Relaxed structures from a DFT study of one Mo atom on free-standing monolayer 1H-MoS2 with a vacancy of one Mo and three of its S neighbours (cut from the upper face)

They can include metastable forms and reference structures, such as a clean host or a free molecule. Learned potentials proposed many of the starting structures, and made any amorphous part.

A slab (Mo27S51, net moment 2 μB), relaxed in r2SCAN+rVV10:
78
Lattice="14.2758 8.2421 0 -14.2758 8.2421 0 0 0 17" pbc="T T F"
S -1.577 4.688 6.84
S 9.449 7.303 6.84
S -3.162 1.85 6.932
S 1.633 4.586 6.939
S -3.133 12.815 6.939
S 0.064 1.762 6.975
S -4.777 4.567 7.011
S 4.765 4.592 6.985
S -9.563 7.346 7.039
S -6.353 7.323 7.032
S -3.183 7.358 6.986
S 0.025 7.386 6.963
S 3.192 7.36 6.994
S 6.334 7.358 6.986
S -11.097 10.05 6.966
S -7.932 10.072 7.005
S -4.755 10.079 6.994
S -1.573 10.101 6.985
S 1.61 10.114 7.005
S 4.78 10.121 7.032
S 7.954 10.134 7.011
S -6.362 12.808 6.963
S 0.046 12.866 6.966
S 3.154 12.889 7.039
S -1.471 15.586 6.975
S -7.951 4.616 7.071
Mo -1.48 2.884 8.375
Mo 11.061 8.119 8.375
Mo -4.684 2.729 8.531
Mo 1.589 2.769 8.466
Mo 4.755 2.77 8.545
Mo -3.151 5.498 8.511
Mo 0.014 5.517 8.474
Mo 3.178 5.513 8.536
Mo 6.353 5.513 8.53
Mo 9.527 5.51 8.474
Mo -1.576 8.265 8.53
Mo 1.602 8.273 8.545
Mo 7.96 8.261 8.511
Mo -6.341 10.999 8.545
Mo -3.164 11.014 8.537
Mo 0 11.02 8.545
Mo -1.582 13.762 8.467
Mo -9.561 5.546 8.616
Mo -6.333 5.503 8.603
Mo -11.106 8.324 8.588
Mo -7.94 8.254 8.577
Mo -4.755 8.259 8.563
Mo 4.767 8.269 8.563
Mo 3.18 11.029 8.577
Mo 6.366 11.013 8.603
Mo 1.536 13.737 8.588
Mo -0.679 0.417 8.761
S -13.035 7.552 9.622
S -2.447 1.438 10.049
S -1.525 4.562 10.029
S 9.584 7.32 10.029
S 3.098 1.902 10.111
S -4.681 4.542 10.103
S 1.541 4.561 10.058
S 4.767 4.604 10.095
S 7.958 4.608 10.068
S -3.15 7.322 10.088
S 0.01 7.327 10.068
S 3.173 7.336 10.107
S 6.381 7.347 10.088
S -6.334 7.35 10.139
S -7.936 10.106 10.11
S -4.744 10.106 10.107
S -1.582 10.092 10.096
S 1.578 10.1 10.11
S 4.765 10.091 10.139
S 8.024 10.064 10.103
S -3.157 12.908 10.058
S -0.076 12.889 10.111
S -7.938 4.609 10.16
S -9.568 7.414 10.154
S 3.093 12.859 10.154

A slab (Mo27S51), relaxed in r2SCAN+rVV10:
78
Lattice="14.2758 8.2421 0 -14.2758 8.2421 0 0 0 17" pbc="T T F"
Mo -1.393 0.856 6.452
S -3.325 1.942 7.086
S -1.592 4.691 7.243
S 9.384 7.264 7.191
S 1.676 4.621 7.333
S -3.176 12.703 7.304
S 0.071 12.758 7.33
S -1.581 15.346 7.281
S -7.972 4.611 7.441
S -4.805 4.629 7.381
S 4.779 4.581 7.406
S -9.571 7.341 7.435
S -6.365 7.328 7.429
S -3.188 7.344 7.4
S 3.197 7.346 7.406
S 6.312 7.328 7.383
S 0.022 7.358 7.38
S -4.765 10.036 7.409
S -1.577 10.047 7.399
S -11.011 10.051 7.357
S -7.909 10.057 7.419
S 1.611 10.061 7.407
S 4.75 10.093 7.415
S 7.869 10.1 7.364
S -6.373 12.776 7.367
S 3.149 12.863 7.419
S 0.176 1.778 7.613
Mo 11.009 8.168 8.586
Mo -1.59 2.84 8.666
Mo -1.589 13.625 8.811
Mo -4.745 13.725 8.843
Mo 1.724 2.816 8.872
Mo -3.16 5.489 8.916
Mo 0.022 5.485 8.875
Mo 6.36 5.499 8.943
Mo 7.942 8.236 8.885
Mo -3.175 10.962 8.946
Mo 0.013 10.969 8.944
Mo 9.499 10.995 8.872
Mo 1.522 13.736 8.947
Mo -9.57 5.527 8.99
Mo -6.359 5.503 8.981
Mo 3.197 5.517 8.958
Mo -7.939 8.244 8.984
Mo -4.765 8.229 8.981
Mo -1.58 8.229 8.951
Mo 1.605 8.239 8.962
Mo -11.136 8.305 8.976
Mo 4.768 8.258 8.969
Mo -9.484 10.992 8.964
Mo -6.33 10.978 8.964
Mo 3.169 10.999 8.969
Mo 6.332 11 8.969
S 1.076 15.848 9.695
S 11.276 9.946 10.194
S 9.653 7.33 10.349
S -1.522 4.478 10.399
S -3.159 12.876 10.441
S 3.135 1.853 10.525
S -4.725 4.535 10.481
S 1.566 4.565 10.483
S 4.787 4.59 10.516
S -6.353 7.321 10.548
S -3.156 7.287 10.509
S 0.008 7.282 10.481
S 3.188 7.332 10.529
S 6.397 7.339 10.492
S -9.597 7.384 10.532
S -7.913 10.082 10.534
S -4.744 10.072 10.53
S -1.576 10.061 10.509
S 1.586 10.07 10.52
S 4.76 10.087 10.535
S 7.983 10.059 10.467
S -6.291 12.849 10.47
S 6.319 12.833 10.535
S -0.059 12.87 10.479
S 3.074 12.861 10.519

A slab (Mo27S51), relaxed in r2SCAN+rVV10:
78
Lattice="14.2758 8.2421 0 -14.2758 8.2421 0 0 0 17" pbc="T T F"
S 0.083 1.724 6.867
S -3.157 1.822 6.918
S -1.595 4.582 6.864
S 1.607 4.565 6.909
S 7.907 4.572 6.946
S 9.51 7.332 6.865
S -0.006 7.35 6.946
S -3.151 12.81 6.909
S -1.451 15.55 6.867
S -7.987 4.611 7.041
S -4.808 4.566 6.965
S 4.743 4.577 6.965
S -9.658 7.33 7.039
S -6.408 7.319 7.01
S -3.205 7.312 6.972
S 3.172 7.355 6.971
S 6.341 7.361 6.972
S -11.143 10.012 6.966
S -7.97 10.062 6.986
S -4.784 10.06 6.971
S -1.593 10.088 6.965
S 1.577 10.113 6.986
S 4.733 10.132 7.009
S 7.918 10.122 6.965
S 0.033 12.886 6.966
S 3.099 12.941 7.039
Mo -1.468 2.684 8.355
Mo 1.552 2.737 8.448
Mo 11.218 8.17 8.356
Mo -1.595 13.772 8.448
Mo -4.746 2.74 8.489
Mo 4.723 2.748 8.533
Mo -3.177 5.438 8.496
Mo -0.015 5.47 8.456
Mo 3.157 5.502 8.51
Mo 6.339 5.509 8.508
Mo 9.531 5.519 8.456
Mo -4.787 8.233 8.537
Mo -1.601 8.239 8.507
Mo 1.572 8.257 8.523
Mo 4.752 8.271 8.537
Mo 7.977 8.274 8.496
Mo -6.365 10.994 8.524
Mo -3.186 10.999 8.51
Mo -0.019 11.02 8.533
Mo -0.246 0.142 8.551
Mo -9.586 5.534 8.607
Mo -6.367 5.493 8.573
Mo -11.257 8.242 8.588
Mo -7.997 8.252 8.565
Mo 3.13 11.042 8.564
Mo 6.335 11.009 8.573
Mo 1.509 13.87 8.588
S -1.545 4.438 9.983
S 1.528 4.538 10.018
S 7.951 4.613 10.046
S -0.02 7.291 10.045
S 9.66 7.361 9.984
S -3.166 12.891 10.018
S -1.872 1.081 10.113
S 3.064 1.855 10.071
S -4.721 4.525 10.074
S -7.96 4.595 10.135
S 4.746 4.597 10.068
S -6.376 7.339 10.109
S -3.176 7.283 10.059
S 3.157 7.332 10.076
S -9.63 7.39 10.135
S 6.38 7.351 10.06
S -12.967 7.487 10.102
S -7.961 10.097 10.093
S -4.771 10.084 10.076
S -1.608 10.075 10.067
S 1.551 10.088 10.093
S 4.731 10.094 10.109
S 7.996 10.068 10.074
S -0.074 12.902 10.07
S 3.06 12.886 10.135

A slab (Mo27S51, net moment 2 μB), relaxed in r2SCAN+rVV10:
78
Lattice="14.2758 8.2421 0 -14.2758 8.2421 0 0 0 17" pbc="T T F"
S -3.087 1.842 6.917
S 4.715 4.543 6.902
S -7.967 4.605 6.942
S -4.759 4.58 6.918
S 7.942 4.586 6.864
S -6.379 7.329 6.918
S -3.166 7.313 6.912
S 0.004 7.283 6.942
S 3.157 7.297 6.918
S 6.354 7.332 6.884
S 9.598 7.38 6.862
S 12.916 7.458 6.933
S -7.985 10.056 6.902
S -4.75 10.08 6.885
S -1.57 10.078 6.9
S 1.586 10.074 6.918
S 4.749 10.088 6.912
S 7.942 10.087 6.9
S -3.087 12.866 6.862
S 0.051 12.891 6.917
S 2.929 1.692 6.996
S -1.536 4.511 6.959
S 1.527 4.454 6.994
S -9.656 7.339 6.995
S 3.138 12.9 6.959
Mo 6.348 5.487 8.426
Mo 9.57 5.526 8.396
Mo 7.969 8.245 8.433
Mo 11.213 8.253 8.414
Mo -6.351 10.997 8.426
Mo -3.151 11.022 8.433
Mo -1.523 13.828 8.415
Mo 0.107 0.063 8.528
Mo -4.738 2.741 8.462
Mo -1.534 2.71 8.534
Mo 4.702 2.716 8.467
Mo -6.351 5.499 8.477
Mo -3.167 5.478 8.476
Mo -0.004 5.456 8.526
Mo 3.157 5.461 8.482
Mo -7.969 8.247 8.482
Mo -1.585 8.244 8.467
Mo 1.586 8.236 8.477
Mo 4.763 8.235 8.453
Mo -4.763 8.251 8.453
Mo 0.004 11.012 8.462
Mo 3.16 11.003 8.476
Mo 6.346 10.991 8.467
Mo 1.579 13.803 8.534
Mo 4.722 13.755 8.526
Mo 1.507 2.67 8.616
Mo -11.21 8.214 8.616
S -4.756 4.57 10.024
S 4.772 4.561 10
S 7.967 4.601 9.959
S -6.349 7.343 10.02
S -3.181 7.332 10.016
S -0.005 7.333 10.04
S 3.184 7.316 10.02
S 6.376 7.314 9.985
S 9.623 7.331 9.958
S 11.137 10.025 10.016
S -7.94 10.096 10
S -4.754 10.108 9.985
S -1.592 10.096 10.006
S 1.579 10.082 10.024
S 4.759 10.065 10.015
S 7.946 10.059 10.006
S 6.348 12.815 10.04
S -3.117 12.912 9.958
S -0.026 12.876 10.016
S -0.073 1.737 10.138
S 3.159 1.825 10.124
S -1.608 4.545 10.069
S 1.59 4.557 10.098
S -9.535 7.342 10.098
S 3.131 12.82 10.069
S 1.467 15.553 10.138

A slab (Mo27S51, net moment 2 μB), relaxed in r2SCAN+rVV10:
78
Lattice="14.2758 8.2421 0 -14.2758 8.2421 0 0 0 17" pbc="T T F"
S -0.001 1.784 6.843
S -12.733 7.351 6.844
S 12.731 7.35 6.843
S -3.165 1.827 6.942
S 3.163 1.827 6.943
S -0.001 12.831 6.943
S -7.916 4.571 7.035
S -1.601 4.569 6.966
S 1.598 4.568 6.966
S 7.914 4.57 7.035
S -9.521 7.344 6.968
S -0.001 7.346 7.035
S 9.519 7.343 6.966
S -3.157 12.815 6.968
S 3.155 12.816 6.967
S -4.754 4.56 7.053
S 4.752 4.56 7.053
S -6.344 7.325 7.056
S -3.173 7.33 7.055
S 3.17 7.33 7.054
S 6.342 7.324 7.054
S -7.952 10.079 7.054
S -4.763 10.073 7.056
S -1.573 10.089 7.054
S 1.571 10.089 7.053
S 4.76 10.074 7.054
S 7.95 10.079 7.052
Mo -0.002 0.001 8.359
Mo -1.508 2.679 8.443
Mo 1.506 2.679 8.443
Mo -11.204 8.209 8.444
Mo 11.201 8.209 8.443
Mo -1.567 13.84 8.444
Mo 1.564 13.84 8.444
Mo -9.552 5.515 8.535
Mo -0.001 5.457 8.533
Mo 9.55 5.515 8.534
Mo -4.705 2.716 8.592
Mo 4.703 2.716 8.593
Mo -6.342 5.486 8.605
Mo -3.158 5.469 8.586
Mo 3.156 5.469 8.585
Mo 6.34 5.487 8.604
Mo -7.963 8.242 8.587
Mo -4.76 8.242 8.614
Mo -1.581 8.25 8.605
Mo 1.579 8.25 8.604
Mo 4.758 8.243 8.613
Mo 7.96 8.242 8.585
Mo -6.355 10.991 8.606
Mo -3.159 11.016 8.587
Mo 3.157 11.016 8.586
Mo 6.353 10.991 8.604
Mo -0.001 11.053 8.592
S -2.936 1.695 10.057
S 2.933 1.695 10.058
S -1.528 4.458 10.069
S 1.526 4.459 10.069
S -7.971 4.601 10.132
S 7.969 4.602 10.132
S -9.652 7.336 10.07
S -0.001 7.282 10.132
S 9.65 7.337 10.069
S -3.098 12.933 10.07
S 3.096 12.932 10.07
S -0.001 13.095 10.058
S -4.73 4.548 10.151
S 4.728 4.549 10.151
S -6.37 7.325 10.157
S -3.16 7.306 10.157
S 3.158 7.306 10.156
S 6.368 7.326 10.156
S -7.973 10.064 10.152
S -4.748 10.096 10.157
S -1.575 10.115 10.151
S 1.574 10.115 10.151
S 4.747 10.096 10.156
S 7.971 10.064 10.15

A slab (Mo27S51, net moment 2 μB), relaxed in r2SCAN+rVV10:
78
Lattice="14.2758 8.2421 0 -14.2758 8.2421 0 0 0 17" pbc="T T F"
S -3.229 12.813 6.687
S 7.883 4.595 6.79
S 6.329 7.361 6.847
S 9.564 7.404 6.819
S -7.984 10.067 6.848
S -4.773 10.06 6.81
S -3.113 1.855 6.866
S -1.557 4.548 6.914
S -7.957 4.61 6.921
S -4.754 4.59 6.888
S 4.697 4.574 6.866
S -6.366 7.323 6.867
S -3.144 7.335 6.875
S 0.01 7.302 6.938
S 3.135 7.336 6.905
S -1.524 10.111 6.879
S 1.554 10.119 6.933
S 4.734 10.105 6.901
S 7.925 10.105 6.874
S 3.174 12.908 6.949
S 1.543 4.474 6.967
S -9.625 7.331 6.97
S -11.249 9.968 6.988
S 0.105 12.95 6.954
S -1.315 15.719 7.05
Mo 9.508 5.515 8.314
Mo -3.185 11.017 8.346
Mo -1.733 13.741 8.295
Mo -4.756 2.745 8.432
Mo 4.738 2.747 8.438
Mo -6.338 5.507 8.446
Mo -3.162 5.506 8.439
Mo 6.325 5.509 8.379
Mo 11.147 8.25 8.392
Mo -7.931 8.258 8.437
Mo -4.759 8.254 8.4
Mo -1.582 8.271 8.45
Mo 4.752 8.251 8.434
Mo 7.944 8.254 8.4
Mo -6.36 11.005 8.357
Mo 6.344 11 8.45
Mo -1.646 2.75 8.499
Mo -9.513 5.511 8.53
Mo -0.01 5.453 8.501
Mo 3.149 5.495 8.456
Mo 1.574 8.266 8.483
Mo 3.164 11.018 8.48
Mo -0.008 11.092 8.46
Mo 1.605 2.707 8.601
Mo -11.079 8.235 8.648
Mo 1.738 13.788 8.613
Mo -0.179 15.593 9.13
S -0.076 1.475 9.605
S 7.937 4.603 9.895
S 9.572 7.296 9.924
S -4.765 10.111 9.916
S -3.231 12.859 9.887
S -1.633 4.546 10.042
S -7.888 4.575 10.03
S -4.75 4.58 9.991
S 4.777 4.596 9.969
S -0.018 7.336 10.027
S 3.177 7.338 10.011
S 6.365 7.322 9.956
S -6.321 7.356 9.98
S -3.183 7.357 9.983
S 11.087 9.996 10.009
S -7.907 10.115 9.958
S 1.544 10.136 10.023
S 4.764 10.065 10.006
S 7.939 10.062 9.984
S -1.617 10.156 9.966
S 1.605 4.562 10.073
S -9.42 7.366 10.089
S -11.037 10.108 10.111
S 3.22 12.775 10.121
S -0.151 13.258 10.067
S -12.43 7.268 10.313

A slab (Mo27S51, net moment 2 μB), relaxed in r2SCAN+rVV10:
78
Lattice="14.2758 8.2421 0 -14.2758 8.2421 0 0 0 17" pbc="T T F"
S 0.068 1.741 6.862
S -3.165 1.827 6.877
S 1.601 4.549 6.932
S -1.597 4.56 6.902
S 9.529 7.345 6.902
S -3.139 12.823 6.932
S -1.474 15.555 6.862
S -7.973 4.604 7.041
S -4.779 4.564 7
S 4.749 4.573 6.976
S 7.921 4.576 6.961
S -9.631 7.334 7.043
S -6.383 7.318 7.015
S -3.191 7.319 6.98
S -0.002 7.337 6.961
S 3.174 7.336 6.985
S 6.342 7.346 6.981
S -11.144 10.028 6.985
S -7.953 10.062 6.994
S -4.766 10.068 6.985
S -1.586 10.085 6.976
S 1.585 10.099 6.994
S 4.747 10.111 7.015
S 7.934 10.099 7
S 0.02 12.879 6.985
S 3.109 12.916 7.043
Mo -1.513 2.673 8.385
Mo 11.205 8.217 8.385
Mo -0.111 0.064 8.469
Mo -4.708 2.719 8.533
Mo 1.527 2.713 8.467
Mo 4.731 2.744 8.538
Mo -3.164 5.464 8.518
Mo -0.003 5.459 8.474
Mo 3.161 5.482 8.524
Mo 6.344 5.502 8.524
Mo 9.547 5.515 8.474
Mo -4.77 8.238 8.548
Mo -1.592 8.239 8.523
Mo 1.578 8.247 8.533
Mo 4.757 8.254 8.548
Mo 7.962 8.251 8.518
Mo -6.353 10.994 8.534
Mo -3.167 11.006 8.524
Mo -0.011 11.015 8.538
Mo -1.586 13.805 8.467
Mo -9.576 5.529 8.604
Mo -6.354 5.49 8.574
Mo -7.976 8.249 8.567
Mo -11.221 8.256 8.586
Mo 3.144 11.026 8.567
Mo 6.344 11.001 8.574
Mo 1.515 13.832 8.586
S -2.934 1.694 10.005
S -1.533 4.457 10.006
S 1.53 4.515 10.042
S 9.65 7.342 10.006
S -3.145 12.902 10.042
S 3.081 1.845 10.084
S -4.722 4.546 10.098
S -7.949 4.59 10.135
S 4.752 4.584 10.083
S 7.961 4.608 10.059
S -6.361 7.335 10.115
S -3.164 7.3 10.082
S -0.01 7.286 10.058
S 3.159 7.316 10.088
S 6.372 7.333 10.083
S -9.605 7.382 10.138
S -12.923 7.461 10.069
S -7.949 10.09 10.1
S -4.756 10.09 10.088
S -1.593 10.077 10.083
S 1.563 10.081 10.1
S 4.743 10.083 10.116
S 7.978 10.059 10.098
S -0.058 12.894 10.084
S 3.08 12.869 10.138

A slab (Mo26S51), relaxed in r2SCAN+rVV10:
77
Lattice="14.2758 8.2421 0 -14.2758 8.2421 0 0 0 17" pbc="T T F"
S -3.147 1.863 6.893
S -7.986 4.609 6.921
S -4.795 4.592 6.899
S -1.585 4.566 6.916
S 4.728 4.567 6.902
S 7.944 4.602 6.879
S -6.381 7.34 6.897
S -3.193 7.332 6.889
S -0.015 7.288 6.922
S 3.152 7.312 6.897
S 6.338 7.336 6.881
S 9.558 7.393 6.887
S -7.971 10.078 6.902
S -4.768 10.087 6.881
S -1.599 10.066 6.899
S 1.565 10.059 6.899
S 4.74 10.077 6.889
S 7.904 10.091 6.9
S -3.108 12.847 6.887
S 0.026 12.851 6.892
S 3.148 12.852 6.915
S 2.999 1.748 6.986
S 1.548 4.502 6.968
S -9.617 7.356 6.968
S 13.083 7.57 7.597
Mo -3.201 5.511 8.45
Mo 6.341 5.503 8.433
Mo 9.55 5.529 8.43
Mo 4.746 8.241 8.444
Mo -4.779 8.256 8.444
Mo 7.919 8.253 8.45
Mo 11.092 8.296 8.448
Mo -6.353 11.006 8.433
Mo -3.183 10.998 8.45
Mo 3.158 10.98 8.449
Mo -1.559 13.725 8.447
Mo 4.724 2.743 8.467
Mo -1.663 2.791 8.507
Mo -6.377 5.513 8.46
Mo -0.023 5.463 8.495
Mo 3.16 5.497 8.468
Mo -1.608 8.236 8.455
Mo 1.572 8.23 8.46
Mo -7.95 8.254 8.467
Mo -0.018 10.981 8.455
Mo 6.315 10.998 8.455
Mo 9.487 11.002 8.456
Mo 1.572 13.673 8.506
Mo 4.706 13.757 8.494
Mo 1.58 2.772 8.62
Mo -11.1 8.249 8.619
S -0.082 1.605 9.623
S 1.334 15.635 9.621
S -4.791 4.592 10.007
S -1.654 4.575 10.049
S 4.77 4.586 10.003
S 7.948 4.605 9.976
S -6.354 7.344 10.014
S -3.202 7.339 10.008
S -0.022 7.324 10.021
S 3.169 7.333 10.014
S 6.338 7.326 9.997
S 9.541 7.337 9.997
S -7.934 10.104 10.002
S -4.776 10.092 9.997
S -1.607 10.069 10.008
S 1.567 10.063 10.007
S 4.74 10.066 10.008
S 7.902 10.082 10.008
S 11.061 10.052 10.04
S -0.053 12.82 10.039
S 3.12 12.788 10.048
S 6.318 12.828 10.021
S -3.165 12.861 9.997
S 3.183 1.854 10.121
S 1.597 4.605 10.091
S -9.504 7.347 10.09
